Relaxed point defects in TiGe4O10 (P-1)

Each is one defect in a periodic cell, named by the atoms that it adds and removes. Nearby atoms may have rearranged, and its site needn't be the most stable one. Unless it was free, the lattice is the bulk crystal's, which may come from another functional.

One interstitial O atom (Ge32O81Ti8, charge -2), loosely relaxed in r2SCAN:
121
Lattice="8.8907 5.2864 0.0536 8.9001 -5.3207 -0.0779 0.0058 2.7432 -12.0952" pbc="T T T"
Ge 6.721 0.116 -12.126
Ge 4.443 2.758 -12.099
Ge 8.875 2.768 -12.087
Ge 6.615 5.423 -12.051
Ge 11.137 5.374 -12.068
Ge 11.152 0.162 -12.049
O 12.872 1.057 -11.78
O 7.547 -1.473 -11.441
O 3.573 1.231 -11.411
O 8.068 1.22 -11.418
O 12.015 3.816 -11.368
O 7.517 3.877 -11.387
O 8.014 6.502 -11.367
O 3.111 3.908 -11.305
O 9.822 -0.537 -10.513
O 5.857 -0.003 -10.47
O 0.956 2.485 -10.482
O 11.182 1.134 -10.42
O 5.316 2.679 -10.448
O 14.2 2.665 -10.431
O 9.624 2.861 -10.378
O 5.826 5.281 -10.368
O 10.322 5.282 -10.392
Ti 9.189 1.053 -9.767
Ti 13.038 1.086 -9.837
Ge 11.071 -1.624 -9.726
Ge 6.674 -1.526 -9.726
Ti 4.482 1.136 -9.675
Ge 6.684 3.762 -9.67
Ge 11.12 3.77 -9.659
Ti 8.863 6.382 -9.641
O 12.395 -0.495 -8.921
O 7.947 -0.385 -8.907
O 3.06 2.246 -8.895
O 7.508 2.244 -8.944
O 16.397 2.246 -8.943
O 8.014 4.85 -8.872
O 12.454 4.899 -8.891
O 12.08 2.425 -8.765
O 10.18 -1.686 -8.041
O 5.76 -1.622 -8.041
O 5.325 1.014 -7.959
O 9.824 0.988 -7.967
O 14.171 0.998 -8.036
O 5.773 3.671 -7.986
O 10.226 3.686 -7.952
O 9.765 6.308 -7.909
Ge 4.441 -0.5 -7.282
Ge 8.85 -0.517 -7.31
Ge 13.358 -0.497 -7.32
Ge 15.484 2.118 -7.303
Ge 6.695 2.169 -7.287
Ge 2.203 2.181 -7.225
Ge 11.116 2.19 -7.208
Ge 8.893 4.805 -7.216
O 7.983 -2.02 -6.57
O 3.095 0.655 -6.535
O 7.558 0.662 -6.526
O 12.001 0.652 -6.527
O 3.566 3.318 -6.495
O 8.028 3.3 -6.497
O 7.522 5.944 -6.494
O 12.447 3.327 -6.444
O 10.25 -3.245 -5.637
O 5.328 -0.564 -5.611
O 9.759 -0.597 -5.639
O 14.224 -0.584 -5.634
O 5.817 2.088 -5.586
O 10.242 2.06 -5.559
O 14.682 2.055 -5.592
O 9.768 4.723 -5.543
Ge 8.874 -2.099 -4.925
Ge 2.246 0.549 -4.866
Ge 11.128 0.511 -4.888
Ge 15.587 0.54 -4.895
Ge 6.679 0.557 -4.875
Ge 4.466 3.225 -4.851
Ge 8.899 3.207 -4.84
Ge 13.359 3.216 -4.827
O 8.028 -3.614 -4.215
O 3.588 1.707 -4.166
O 7.558 -0.957 -4.139
O 12.018 -0.977 -4.148
O 8.022 1.7 -4.141
O 12.469 1.695 -4.149
O 7.564 4.334 -4.092
O 12.022 4.337 -4.056
O 9.766 -2.126 -3.263
O 5.341 -2.137 -3.228
O 1.424 0.487 -3.191
O 5.84 0.476 -3.195
O 10.303 0.462 -3.205
O 14.76 0.453 -3.217
O 5.327 3.172 -3.165
O 9.772 3.162 -3.176
Ti 8.947 -3.673 -2.47
Ge 6.668 -1.032 -2.452
Ge 11.12 -1.05 -2.458
Ti 4.41 1.636 -2.422
Ti 8.885 1.608 -2.414
Ti 13.338 1.573 -2.449
Ge 11.114 4.248 -2.387
Ge 6.717 4.261 -2.41
O 11.879 -2.605 -1.779
O 7.513 -2.549 -1.73
O 12.493 0.046 -1.715
O 16.978 0.032 -1.738
O 3.566 0.058 -1.664
O 8.028 0.051 -1.692
O 7.491 2.719 -1.669
O 11.943 2.723 -1.67
O 9.813 -3.806 -0.793
O 5.795 -1.109 -0.762
O 10.237 -1.107 -0.775
O 14.824 -1.047 -0.82
O 5.307 1.533 -0.728
O 9.778 1.515 -0.712
O 14.237 1.552 -0.73
O 10.223 4.143 -0.726
Ge 0.011 0.001 -0.002
Ge 13.441 0.013 -0.034

One interstitial O atom (Ge32O81Ti8, charge -1, atomic moments summing to 0.9 μB), loosely relaxed in r2SCAN:
121
Lattice="8.8907 5.2864 0.0536 8.9001 -5.3207 -0.0779 0.0058 2.7432 -12.0952" pbc="T T T"
Ge 6.724 0.116 -12.132
Ge 0.017 2.744 -12.092
Ge 4.45 2.762 -12.099
Ge 8.896 2.77 -12.098
Ge 6.644 5.419 -12.062
Ge 11.136 5.388 -12.075
O 12.759 1.176 -11.69
O 7.564 -1.46 -11.42
O 3.569 1.25 -11.409
O 8.072 1.22 -11.427
O 12.027 3.844 -11.37
O 7.526 3.876 -11.38
O 8.009 6.511 -11.356
O 3.101 3.934 -11.304
O 5.85 -0.006 -10.481
O 10.963 0.842 -10.489
O 0.969 2.492 -10.488
O 5.315 2.685 -10.44
O 14.218 2.658 -10.429
O 9.659 2.835 -10.397
O 5.814 5.283 -10.382
O 10.32 5.292 -10.397
O 9.717 -0.595 -10.269
Ti 13.105 1.034 -9.831
Ge 11.102 -1.645 -9.703
Ge 6.659 -1.532 -9.719
Ti 4.481 1.121 -9.684
Ti 9.049 1.084 -9.72
Ge 6.682 3.768 -9.671
Ge 11.113 3.786 -9.671
Ti 8.874 6.393 -9.626
O 12.416 -0.502 -8.917
O 7.864 -0.359 -8.857
O 3.066 2.229 -8.883
O 7.507 2.252 -8.941
O 11.997 2.33 -8.885
O 16.414 2.257 -8.934
O 8.011 4.853 -8.879
O 12.464 4.873 -8.894
O 10.195 -1.697 -8.015
O 5.33 1.013 -7.965
O 9.8 0.993 -7.966
O 14.181 0.996 -8.049
O 14.636 3.646 -7.988
O 5.782 3.673 -7.985
O 10.234 3.684 -7.968
O 9.77 6.301 -7.905
Ge 4.448 -0.498 -7.281
Ge 8.855 -0.525 -7.301
Ge 13.37 -0.499 -7.305
Ge 15.498 2.125 -7.295
Ge 6.687 2.167 -7.272
Ge 2.211 2.174 -7.207
Ge 11.114 2.183 -7.235
Ge 8.893 4.801 -7.216
O 7.987 -2.02 -6.559
O 3.101 0.649 -6.531
O 7.565 0.666 -6.518
O 12.003 0.651 -6.549
O 3.577 3.314 -6.491
O 8.029 3.299 -6.5
O 12.458 3.306 -6.481
O 7.526 5.944 -6.493
O 10.254 -3.249 -5.626
O 5.333 -0.568 -5.614
O 9.766 -0.595 -5.636
O 14.233 -0.586 -5.633
O 14.686 2.047 -5.595
O 5.815 2.083 -5.583
O 10.25 2.066 -5.575
O 9.772 4.722 -5.546
Ge 8.887 -2.093 -4.917
Ge 2.246 0.545 -4.862
Ge 11.13 0.523 -4.904
Ge 15.594 0.535 -4.892
Ge 6.692 0.554 -4.877
Ge 4.469 3.224 -4.847
Ge 8.906 3.209 -4.842
Ge 13.363 3.214 -4.841
O 8.033 -3.608 -4.205
O 12.028 -0.963 -4.157
O 3.59 1.706 -4.16
O 12.474 1.699 -4.161
O 7.569 -0.954 -4.135
O 8.023 1.707 -4.139
O 7.577 4.343 -4.082
O 12.026 4.337 -4.064
O 9.781 -2.125 -3.259
O 5.349 -2.132 -3.235
O 1.424 0.49 -3.18
O 5.853 0.475 -3.195
O 10.308 0.479 -3.221
O 14.763 0.455 -3.216
O 5.34 3.171 -3.172
O 9.781 3.165 -3.178
Ti 8.94 -3.672 -2.483
Ge 6.679 -1.036 -2.452
Ge 11.131 -1.02 -2.482
Ti 13.337 1.582 -2.464
Ti 4.456 1.617 -2.444
Ti 8.895 1.614 -2.422
Ge 6.711 4.269 -2.403
Ge 11.123 4.252 -2.39
O 11.922 -2.575 -1.807
O 7.526 -2.544 -1.728
O 3.568 0.075 -1.662
O 8.029 0.063 -1.69
O 12.502 0.066 -1.712
O 16.968 0.052 -1.715
O 7.499 2.734 -1.667
O 11.953 2.737 -1.669
O 5.801 -1.104 -0.762
O 10.25 -1.088 -0.811
O 14.782 -1.074 -0.816
O 9.804 -3.763 -0.741
O 5.3 1.549 -0.711
O 9.784 1.526 -0.714
O 14.259 1.559 -0.74
O 10.223 4.156 -0.73
Ge 11.18 -2.598 -0.101
Ge 13.454 0.057 -0.027
